Relaxed structures: P4/mbm V3B2(100) on P4/nmm NdOBr(001)

2 cells of V3B2(100) on 2 of NdOBr(001), with [001] along [110]; the film is strained by +0.4% and −4.7% in the plane and +1.1% along its normal. The learned potential PET-MAD placed the film on the substrate, for up to three pairs of terminations. DFT then relaxed up to 6 Å on each side of the interface, with the rest of the substrate held and the rest of the film rigid, and the same atoms of each slab alone.

The interface (16 B, 12 Br, 12 Nd, 12 O and 24 V atoms), relaxed in r2SCAN+rVV10:
76
Lattice="4.0469 4.0469 0 -4.0469 4.0469 0 0 0 48" pbc="T T F"
Br -2.025 4.049 7.404
Br 2.022 4.049 7.404
Nd 0.001 2.024 9.032
Nd 0.001 6.071 9.032
O -2.019 2.025 10.268
O -4.043 4.048 10.27
O 0.004 4.048 10.27
O -2.019 6.071 10.268
Nd -2.022 4.049 11.511
Nd 2.025 4.049 11.511
Br 0 2.023 13.045
Br 0 6.07 13.045
Br -2.023 4.047 15.156
Br 2.023 4.047 15.156
Nd 0 2.023 16.671
Nd 0 6.07 16.671
O 0 0 17.851
O -2.023 2.023 17.851
O 2.023 2.023 17.851
O 0 4.047 17.851
Nd -2.023 4.047 19.031
Nd 2.023 4.047 19.031
Br 0 2.023 20.545
Br 0 6.07 20.545
Br -2.023 4.047 22.657
Br 2.023 4.047 22.657
Nd -0.018 2.041 24.182
Nd -0.005 6.076 24.155
O 2.022 2.041 25.327
O 4.029 4.048 25.327
O -0.01 4.069 25.375
O 2.001 6.08 25.375
Nd -2.053 4.077 26.54
Nd 2.02 4.05 26.505
Br 0.039 1.984 27.955
Br -0.124 6.194 28.157
V -3.895 4.185 29.915
V -2.162 5.917 29.915
B 0.482 3.574 30.725
B 2.495 5.586 30.725
V -1.709 3.731 30.994
V 0.305 5.763 30.999
V 0.312 1.71 31.8
V 2.345 3.724 31.777
B -1.546 5.595 32.162
B 0.474 7.615 32.162
V 0.017 4.048 32.848
V 2.02 6.051 32.848
B 1.594 2.461 33.457
B 3.608 4.475 33.457
V -2.299 4.321 33.855
V -0.278 6.347 33.856
V -0.272 2.294 34.671
V 1.753 4.316 34.668
B -2.462 2.462 35.071
B -0.441 4.484 35.071
V -2.009 6.055 35.712
V 0.014 8.078 35.712
B -1.562 1.562 36.341
B 0.461 3.585 36.341
V -1.73 3.75 36.746
V 0.294 5.774 36.746
V 0.309 1.712 37.529
V 2.333 3.736 37.529
B -1.56 5.606 37.987
B 0.463 7.629 37.987
V 0.01 4.035 38.548
V 2.034 6.059 38.548
B -0.466 0.465 39.211
B 1.558 2.489 39.211
V -2.329 4.351 39.663
V -0.306 6.375 39.663
V -0.336 2.357 40.358
V 1.688 4.381 40.358
B -0.403 4.447 40.622
B 1.621 6.47 40.622

The strained slab of P4/mbm V3B2(100) alone (16 B and 24 V atoms), relaxed in r2SCAN+rVV10:
40
Lattice="4.0469 4.0469 0 -4.0469 4.0469 0 0 0 24" pbc="T T F"
V 1.919 2.126 6.681
V 3.943 4.149 6.681
B 0.414 3.631 7.355
B 2.437 5.654 7.355
V -1.763 3.784 7.657
V 0.261 5.807 7.657
V 0.273 1.748 8.461
V 2.296 3.772 8.461
B -1.598 5.643 8.845
B 0.425 7.666 8.845
V -0.046 4.09 9.516
V 1.978 6.114 9.516
B 1.54 2.504 10.143
B 3.564 4.528 10.143
V -2.346 4.367 10.534
V -0.323 6.391 10.534
V -0.319 2.34 11.345
V 1.705 4.363 11.345
B -0.484 4.528 11.747
B 1.54 6.551 11.747
V 1.994 2.051 12.388
V 4.017 4.074 12.388
B 0.417 3.628 13.017
B 2.441 5.652 13.017
V -1.773 3.793 13.422
V 0.25 5.817 13.422
V 0.265 1.755 14.206
V 2.289 3.779 14.206
B -1.604 5.649 14.663
B 0.42 7.672 14.663
V -0.033 4.078 15.224
V 1.99 6.102 15.224
B 1.514 2.532 15.887
B 3.538 4.555 15.887
V -2.373 4.394 16.339
V -0.35 6.418 16.339
V -0.38 2.4 17.035
V 1.644 4.424 17.035
B -0.446 4.49 17.299
B 1.577 6.513 17.299

The interface (16 B, 12 Br, 12 Nd, 12 O and 24 V atoms), relaxed in r2SCAN+rVV10:
76
Lattice="4.0469 4.0469 0 -4.0469 4.0469 0 0 0 48" pbc="T T F"
Br -2.025 4.049 7.432
Br 2.022 4.049 7.432
Nd 0.001 2.024 9.06
Nd 0.001 6.071 9.06
O -2.019 2.025 10.296
O -4.043 4.048 10.297
O 0.004 4.048 10.297
O -2.019 6.071 10.296
Nd -2.022 4.049 11.538
Nd 2.025 4.049 11.538
Br 0 2.023 13.072
Br 0 6.07 13.072
Br -2.023 4.047 15.184
Br 2.023 4.047 15.184
Nd 0 2.023 16.698
Nd 0 6.07 16.698
O 0 0 17.878
O -2.023 2.023 17.878
O 2.023 2.023 17.878
O 0 4.047 17.878
Nd -2.023 4.047 19.058
Nd 2.023 4.047 19.058
Br 0 2.023 20.572
Br 0 6.07 20.572
Br -2.023 4.047 22.684
Br 2.023 4.047 22.684
Nd -0.02 2.042 24.177
Nd -0.029 6.098 24.231
O -0.025 0.044 25.406
O 1.976 2.047 25.403
O -2.029 2.056 25.381
O -0.033 4.051 25.38
Nd -2.048 4.072 26.566
Nd 1.98 4.089 26.57
Br -0.026 6.088 27.877
Br -0.089 2.115 28.228
V -0.027 4.175 30.007
V 1.931 6.097 30.019
B -2.175 4.202 30.367
B -0.14 6.236 30.574
V 0.28 1.77 30.855
V 2.263 3.819 30.92
B -1.277 3.318 31.593
B 0.752 5.334 31.691
V -3.492 3.526 31.985
V -1.486 5.534 31.982
V -1.453 1.476 32.806
V 0.565 3.494 32.805
B 0.719 1.322 33.185
B 2.747 3.341 33.199
V -1.743 3.784 33.843
V 0.279 5.808 33.865
B -0.171 2.212 34.479
B 1.853 4.235 34.479
V -0.005 0.025 34.861
V 2.016 2.046 34.861
V -2.031 2.048 35.699
V -0.007 4.072 35.699
B -2.191 4.233 36.092
B -0.168 6.256 36.092
V 0.282 1.759 36.71
V 2.305 3.783 36.71
B -1.298 3.34 37.371
B 0.726 5.364 37.371
V -3.473 3.49 37.751
V -1.449 5.513 37.751
V -1.458 1.476 38.545
V 0.565 3.5 38.545
B 0.758 1.286 38.925
B 2.782 3.309 38.925
V -1.735 3.778 39.712
V 0.288 5.801 39.712
B -0.135 2.179 40.111
B 1.888 4.202 40.111
V -0.099 0.118 40.512
V 1.925 2.141 40.512

The strained slab of P4/mbm V3B2(100) alone (16 B and 24 V atoms), relaxed in r2SCAN+rVV10:
40
Lattice="4.0469 4.0469 0 -4.0469 4.0469 0 0 0 24" pbc="T T F"
V -2.16 2.173 6.758
V -0.137 4.196 6.758
B -2.21 4.247 7.154
B -0.187 6.27 7.154
V 0.204 1.832 7.565
V 2.228 3.856 7.565
B -1.329 3.365 8.361
B 0.695 5.388 8.361
V -3.558 3.571 8.711
V -1.535 5.595 8.711
V -1.513 1.526 9.522
V 0.511 3.549 9.522
B 0.661 1.376 9.903
B 2.684 3.399 9.903
V -1.807 3.844 10.558
V 0.216 5.867 10.558
B -0.232 2.269 11.187
B 1.791 4.292 11.187
V -0.067 0.08 11.576
V 1.956 2.103 11.576
V -2.093 2.106 12.411
V -0.07 4.129 12.411
B -2.253 4.29 12.803
B -0.23 6.314 12.803
V 0.22 1.817 13.421
V 2.243 3.84 13.421
B -1.36 3.398 14.082
B 0.663 5.421 14.082
V -3.535 3.548 14.462
V -1.512 5.571 14.462
V -1.52 1.534 15.256
V 0.503 3.557 15.256
B 0.696 1.343 15.636
B 2.72 3.366 15.636
V -1.798 3.835 16.423
V 0.226 5.859 16.423
B -0.197 2.236 16.823
B 1.826 4.26 16.823
V -0.161 0.175 17.224
V 1.862 2.199 17.224

The interface (16 B, 12 Br, 12 Nd, 12 O and 24 V atoms), relaxed in r2SCAN+rVV10:
76
Lattice="4.0469 4.0469 0 -4.0469 4.0469 0 0 0 48" pbc="T T F"
Br -2.025 4.049 7.175
Br 2.022 4.049 7.175
Nd 0.001 2.024 8.803
Nd 0.001 6.071 8.803
O -2.019 2.025 10.038
O -4.043 4.048 10.04
O 0.004 4.048 10.04
O -2.019 6.071 10.038
Nd -2.022 4.049 11.281
Nd 2.025 4.049 11.281
Br 0 2.023 12.815
Br 0 6.07 12.815
Br -2.023 4.047 14.927
Br 2.023 4.047 14.927
Nd 0 2.023 16.441
Nd 0 6.07 16.441
O 0 0 17.621
O -2.023 2.023 17.621
O 2.023 2.023 17.621
O 0 4.047 17.621
Nd -2.023 4.047 18.801
Nd 2.023 4.047 18.801
Br 0 2.023 20.315
Br 0 6.07 20.315
Br -2.023 4.047 22.427
Br 2.023 4.047 22.427
Nd -0.002 6.072 23.943
Nd -0.013 2.035 23.958
O 2.019 2.03 25.107
O 4.039 4.049 25.107
O -0.008 4.058 25.152
O 2.011 6.077 25.152
Nd 2.024 4.045 26.303
Nd -2.042 4.064 26.309
Br 0.082 1.939 27.875
Br -0.126 6.195 27.884
B -0.144 4.191 30.556
B 1.876 6.21 30.557
V -0.228 6.294 30.749
V -2.232 4.252 30.874
V -0.265 2.285 31.496
V 1.742 4.325 31.521
B 1.933 2.133 31.96
B 3.934 4.133 31.96
V -0.594 4.636 32.636
V 1.43 6.661 32.637
B 0.996 3.049 33.19
B 3.018 5.071 33.19
V -2.907 4.926 33.654
V -0.885 6.951 33.655
V -0.861 2.881 34.426
V 1.157 4.91 34.431
B -1.037 5.078 34.851
B 0.988 7.103 34.851
V 1.431 2.61 35.473
V 3.456 4.635 35.473
B -0.137 4.181 36.121
B 1.886 6.205 36.121
V -2.323 4.342 36.51
V -0.299 6.365 36.51
V -0.298 2.317 37.321
V 1.726 4.34 37.321
B 1.884 2.16 37.722
B 3.908 4.183 37.722
V -0.58 4.622 38.345
V 1.444 6.646 38.345
B 0.968 3.075 39.023
B 2.991 5.098 39.023
V -2.927 4.944 39.399
V -0.904 6.968 39.399
V -0.894 2.913 40.199
V 1.13 4.936 40.199
B -1.018 5.061 40.47
B 1.005 7.085 40.47
V 1.565 2.47 41.171
V 3.589 4.494 41.171

The strained slab of P4/mbm V3B2(100) alone (16 B and 24 V atoms), relaxed in r2SCAN+rVV10:
40
Lattice="4.0469 4.0469 0 -4.0469 4.0469 0 0 0 24" pbc="T T F"
B -0.263 4.3 6.671
B 1.76 6.323 6.671
V -2.353 4.366 6.954
V -0.33 6.389 6.954
V -0.384 2.396 7.631
V 1.64 4.42 7.631
B 1.809 2.227 8.093
B 3.832 4.251 8.093
V -0.701 4.737 8.761
V 1.322 6.761 8.761
B 0.883 3.153 9.317
B 2.907 5.176 9.317
V -3.02 5.032 9.782
V -0.996 7.056 9.782
V -0.974 2.987 10.556
V 1.049 5.01 10.556
B -1.145 5.181 10.976
B 0.878 7.205 10.976
V 1.323 2.713 11.603
V 3.346 4.736 11.603
B -0.246 4.282 12.247
B 1.778 6.306 12.247
V -2.431 4.443 12.637
V -0.407 6.466 12.637
V -0.406 2.418 13.447
V 1.617 4.442 13.447
B 1.776 2.261 13.849
B 3.799 4.285 13.849
V -0.688 4.724 14.472
V 1.336 6.747 14.472
B 0.859 3.176 15.15
B 2.883 5.2 15.15
V -3.035 5.046 15.525
V -1.012 7.069 15.525
V -1.002 3.014 16.325
V 1.021 5.038 16.325
B -1.126 5.163 16.596
B 0.897 7.186 16.596
V 1.457 2.571 17.297
V 3.481 4.595 17.297
